Relaxed structures: Fm-3m KCl(100) on Fm-3m LiF(100)

2 cells of KCl(100) on 5 of LiF(100), with [010] along [01-3]; the film is strained by +0.5% and +0.5% in the plane and +0.1% along its normal. The learned potential PET-MAD placed the film on the substrate, for up to three pairs of terminations. DFT then relaxed up to 6 Å on each side of the interface, with the rest of the substrate held and the rest of the film rigid, and the same atoms of each slab alone.

The interface (12 Cl, 45 F, 12 K and 45 Li atoms), relaxed in r2SCAN+rVV10:
114
Lattice="2.8046 5.6093 0 -5.6093 2.8046 0 0 0 48" pbc="T T F"
F -1.398 1.402 6.801
F -4.202 4.207 6.801
F -1.398 4.207 6.801
F 1.407 4.207 6.801
F -1.398 7.011 6.801
Li -2.803 2.803 6.883
Li 0.001 2.803 6.883
Li -2.803 5.607 6.883
Li 0.001 5.607 6.883
Li -2.803 8.412 6.883
Li -1.398 1.404 8.816
F -5.607 2.804 8.827
F -2.802 2.804 8.827
F 0.003 2.804 8.827
Li -4.203 4.209 8.816
Li -1.398 4.209 8.816
Li 1.407 4.209 8.816
F -2.802 5.609 8.827
F 0.003 5.609 8.827
Li -1.398 7.013 8.816
Li 0 0 10.816
F -1.402 1.402 10.816
Li -2.805 2.805 10.816
Li 0 2.805 10.816
F -4.207 4.207 10.816
F -1.402 4.207 10.816
F 1.402 4.207 10.816
Li -2.805 5.609 10.816
Li 0 5.609 10.816
F -1.402 7.012 10.816
F 0 0 12.799
Li -1.402 1.402 12.799
F -2.805 2.805 12.799
F 0 2.805 12.799
Li -4.207 4.207 12.799
Li -1.402 4.207 12.799
Li 1.402 4.207 12.799
F -2.805 5.609 12.799
F 0 5.609 12.799
Li -1.402 7.012 12.799
Li 0 0 14.783
F -1.402 1.402 14.783
Li -2.805 2.805 14.783
Li 0 2.805 14.783
F -4.207 4.207 14.783
F -1.402 4.207 14.783
F 1.402 4.207 14.783
Li -2.805 5.609 14.783
Li 0 5.609 14.783
F -1.402 7.012 14.783
F 0 0 16.766
Li -1.402 1.402 16.766
F -2.805 2.805 16.766
F 0 2.805 16.766
Li -4.207 4.207 16.766
Li -1.402 4.207 16.766
Li 1.402 4.207 16.766
F -2.805 5.609 16.766
F 0 5.609 16.766
Li -1.402 7.012 16.766
F -4.208 4.207 18.748
F -1.403 1.4 18.754
Li -2.8 2.8 18.755
Li -0.006 2.809 18.755
F -1.403 4.21 18.754
F 1.399 4.207 18.754
Li -2.801 5.615 18.755
Li 0 5.609 18.766
Li 2.799 5.604 18.755
F -1.401 7.012 18.754
F -2.8 2.79 20.731
F -0.007 2.818 20.733
Li -4.209 4.207 20.701
F -2.792 5.616 20.73
F 2.789 5.604 20.734
Li -1.423 1.391 20.772
Li -1.383 4.217 20.77
Li 1.391 4.228 20.771
F -0.001 5.609 20.776
Li -1.393 6.992 20.77
F -4.207 4.209 22.595
Li 0.008 0.048 22.666
Li -2.854 2.812 22.656
Li 0.045 2.798 22.663
Li -2.81 5.563 22.653
F -1.39 1.438 22.818
F -1.421 4.17 22.807
F 1.438 4.191 22.817
F -1.44 7.026 22.809
Li -0.005 5.607 23.016
K -1.438 2.774 25.6
Cl -0.036 5.581 25.589
K -2.845 6.979 25.599
Cl -4.248 4.171 25.672
Cl -1.443 2.773 28.703
K -4.248 4.174 28.744
K -0.041 5.578 28.718
Cl -2.846 6.979 28.703
K -1.445 2.773 31.834
Cl -4.25 4.176 31.834
Cl -0.043 5.578 31.834
K -2.847 6.98 31.834
Cl -1.445 2.773 34.959
K -4.25 4.176 34.959
K -0.043 5.578 34.959
Cl -2.847 6.98 34.959
K -1.433 2.78 38.085
Cl -4.254 4.173 38.084
Cl -0.047 5.575 38.084
K -2.835 6.987 38.085
Cl -1.445 2.769 41.205
K -4.248 4.174 41.186
K -0.041 5.576 41.186
Cl -2.847 6.976 41.205

The strained slab of Fm-3m KCl(100) alone (12 Cl and 12 K atoms), relaxed in r2SCAN+rVV10:
24
Lattice="2.8046 5.6093 0 -5.6093 2.8046 0 0 0 28.8" pbc="T T F"
K -1.45 2.773 6.627
Cl -4.256 4.176 6.597
Cl -0.049 5.578 6.599
K -2.851 6.981 6.625
Cl -1.45 2.775 9.714
K -4.251 4.178 9.713
K -0.045 5.579 9.708
Cl -2.852 6.982 9.713
K -1.451 2.779 12.832
Cl -4.256 4.181 12.832
Cl -0.049 5.583 12.832
K -2.853 6.986 12.832
Cl -1.451 2.779 15.957
K -4.256 4.181 15.957
K -0.049 5.583 15.957
Cl -2.853 6.986 15.957
K -1.439 2.785 19.083
Cl -4.26 4.178 19.083
Cl -0.053 5.58 19.083
K -2.841 6.992 19.083
Cl -1.451 2.774 22.203
K -4.254 4.179 22.185
K -0.047 5.581 22.185
Cl -2.853 6.981 22.203
